Relaxed structures: Fm-3m YSe(100) on F-43m InSb(100)

5 cells of YSe(100) on 4 of InSb(100), with [031] along [01-1]; the film is strained by +1.7% and +1.7% in the plane and −0.2% along its normal. The learned potential PET-MAD placed the film on the substrate, for up to three pairs of terminations. DFT then relaxed up to 6 Å on each side of the interface, with the rest of the substrate held and the rest of the film rigid, and the same atoms of each slab alone.

The strained slab of Fm-3m YSe(100) alone (25 Se and 25 Y atoms), relaxed in r2SCAN+rVV10:
50
Lattice="0 9.2313 0 -9.2313 0 0 0 0 25.6" pbc="T T F"
Se -7.878 0.292 6.837
Se -4.186 2.138 6.837
Se -0.493 3.984 6.837
Se -6.032 5.831 6.837
Se -2.339 7.677 6.837
Y -1.416 1.215 7.28
Y -6.955 3.061 7.28
Y -3.262 4.907 7.28
Y -8.801 6.754 7.28
Y -5.109 8.6 7.28
Y -7.878 0.291 9.799
Y -4.185 2.137 9.799
Y -0.493 3.983 9.799
Y -6.032 5.83 9.799
Y -2.339 7.676 9.799
Se -1.416 1.214 10.011
Se -6.955 3.06 10.011
Se -3.262 4.907 10.011
Se -8.801 6.753 10.011
Se -5.109 8.599 10.011
Se -7.878 0.292 12.804
Y -1.416 1.215 12.804
Se -4.186 2.138 12.804
Y -6.955 3.062 12.804
Se -0.493 3.985 12.804
Y -3.263 4.908 12.804
Se -6.032 5.831 12.804
Y -8.802 6.754 12.804
Se -2.34 7.677 12.804
Y -5.109 8.6 12.804
Se -1.416 1.214 15.592
Se -6.955 3.061 15.592
Se -3.262 4.907 15.592
Se -8.801 6.753 15.592
Se -5.109 8.599 15.592
Y -7.877 0.289 15.721
Y -4.184 2.135 15.721
Y -0.492 3.981 15.721
Y -6.03 5.827 15.721
Y -2.338 7.674 15.721
Y -1.414 1.216 18.303
Y -6.953 3.062 18.303
Y -3.26 4.908 18.303
Y -8.799 6.755 18.303
Y -5.107 8.601 18.303
Se -7.877 0.294 18.674
Se -4.184 2.14 18.674
Se -0.492 3.986 18.674
Se -6.03 5.833 18.674
Se -2.338 7.679 18.674

The interface (28 In, 28 Sb, 25 Se and 25 Y atoms), relaxed in r2SCAN+rVV10:
106
Lattice="0 9.2313 0 -9.2313 0 0 0 0 50.4" pbc="T T F"
Sb -9.226 2.305 7.018
Sb -4.61 6.92 7.018
In -9.227 0.554 9.125
In -9.225 4.045 9.129
In -4.611 5.17 9.125
In -4.609 8.661 9.129
Sb -6.917 0.003 10.654
Sb -2.305 0.004 10.656
Sb -6.92 4.62 10.656
Sb -2.301 4.619 10.654
In -6.903 2.314 12.314
In -2.329 2.313 12.313
In -6.944 6.929 12.313
In -2.288 6.929 12.314
Sb -4.616 2.308 13.936
Sb 0 2.308 13.936
Sb -4.616 6.923 13.936
Sb 0 6.923 13.936
In -4.616 0 15.568
In 0 0 15.568
In -4.616 4.616 15.568
In 0 4.616 15.568
Sb -6.923 0 17.2
Sb -2.308 0 17.2
Sb -6.923 4.616 17.2
Sb -2.308 4.616 17.2
In -6.923 2.308 18.832
In -2.308 2.308 18.832
In -6.923 6.923 18.832
In -2.308 6.923 18.832
Sb -4.616 2.308 20.463
Sb 0 2.308 20.463
Sb -4.616 6.923 20.463
Sb 0 6.923 20.463
In -4.616 0 22.095
In 0 0 22.095
In -4.616 4.616 22.095
In 0 4.616 22.095
Sb -6.923 0 23.727
Sb -2.308 0 23.727
Sb -6.923 4.616 23.727
Sb -2.308 4.616 23.727
In -6.744 2.276 25.284
In -2.259 2.34 25.308
In -7.012 6.936 25.424
In -2.518 6.9 25.455
Sb -9.091 2.289 26.774
Sb -4.502 2.349 26.983
Sb -0.152 6.865 27.059
Sb -4.861 6.909 27.334
In -0.421 0.158 28.532
In -8.808 4.426 28.612
In -3.769 0.255 28.817
In -5.351 4.415 28.858
Sb -6.702 8.743 28.996
Sb -2.412 3.753 29.225
Y -8.934 7.03 30.512
Y -1.808 1.388 31.241
Y -7.241 3.375 31.323
Y -3.562 4.984 31.709
Y -5.384 8.756 31.741
Se -2.53 7.732 31.806
Se -8.222 0.572 31.914
Se -4.58 2.254 31.926
Se -6.422 6.052 31.907
Se -0.687 4.184 32.023
Se -1.722 1.327 34.619
Y -8.154 0.397 34.697
Y -4.489 2.243 34.728
Se -7.264 3.183 34.659
Y -0.848 4.115 34.734
Se -3.589 5.025 34.666
Y -6.332 5.956 34.714
Se -9.108 6.881 34.704
Y -2.658 7.79 34.662
Se -5.407 8.715 34.68
Se -8.185 0.421 37.59
Y -1.723 1.344 37.59
Se -4.493 2.267 37.59
Y -7.262 3.19 37.59
Se -0.8 4.113 37.59
Y -3.57 5.036 37.59
Se -6.339 5.96 37.59
Y -9.108 6.883 37.59
Se -2.647 7.806 37.59
Y -5.416 8.729 37.59
Se -1.723 1.343 40.378
Se -7.262 3.189 40.378
Se -3.569 5.035 40.378
Se -9.108 6.882 40.378
Se -5.415 8.728 40.378
Y -8.184 0.417 40.507
Y -4.491 2.263 40.507
Y -0.799 4.11 40.507
Y -6.337 5.956 40.507
Y -2.645 7.802 40.507
Y -1.721 1.344 43.089
Y -7.26 3.191 43.089
Y -3.567 5.037 43.089
Y -9.106 6.883 43.089
Y -5.414 8.729 43.089
Se -8.184 0.422 43.46
Se -4.491 2.269 43.46
Se -0.799 4.115 43.46
Se -6.338 5.961 43.46
Se -2.645 7.807 43.46
